Relaxed surfaces of KBiSeMg2 (Cmcm)

Miller indices refer to the conventional cell with roughly a = 6.4 Å, b = 14.8 Å, c = 6.4 Å. A slab's termination, or an adsorbate's site, needn't be the most stable one. Unless it was free, the lattice is the bulk crystal's, which may come from another functional.

A (010) slab (4 Bi, 4 K, 8 Mg and 4 Se atoms), relaxed in r2SCAN+rVV10:
20
Lattice="6.3903 0 0 0 6.4165 0 0 0 30.3861" pbc="T T F"
K 1.598 0 8.373
Bi 4.793 0 9.646
Se 1.598 3.208 10.145
Mg 3.216 1.596 11.49
Mg 6.369 1.596 11.49
Mg 3.216 4.821 11.49
Mg 6.369 4.821 11.49
Se 4.793 3.208 12.872
Bi 1.598 0 13.321
K 4.793 0 15.214
K 1.598 3.208 15.172
Bi 4.793 3.208 17.065
Se 1.598 0 17.514
Mg 0.021 1.612 18.896
Mg 3.174 1.612 18.896
Mg 0.021 4.804 18.896
Mg 3.174 4.804 18.896
Se 4.793 0 20.241
Bi 1.598 3.208 20.74
K 4.793 3.208 22.013

A (010) slab (4 Bi, 4 K, 8 Mg and 4 Se atoms), relaxed in r2SCAN+rVV10 with the first 9 atoms held:
20
Lattice="6.3903 0 0 0 6.4165 0 0 0 28.5313" pbc="T T F"
Bi 1.598 0 11.503
K 1.598 3.208 13.319
K 4.793 0 13.357
Bi 4.793 3.208 15.174
Se 1.598 0 15.699
Mg 0 1.631 17.035
Mg 3.195 1.631 17.035
Mg 0 4.785 17.035
Mg 3.195 4.785 17.035
Bi 4.793 0 7.865
Se 1.598 3.208 8.462
Mg 3.224 1.61 9.68
Mg 6.362 1.61 9.68
Mg 3.224 4.807 9.68
Mg 6.362 4.807 9.68
Se 4.793 3.208 11.184
Se 4.793 0 18.481
Bi 1.598 3.208 18.939
K 1.598 0 20.381
K 4.793 3.208 20.408
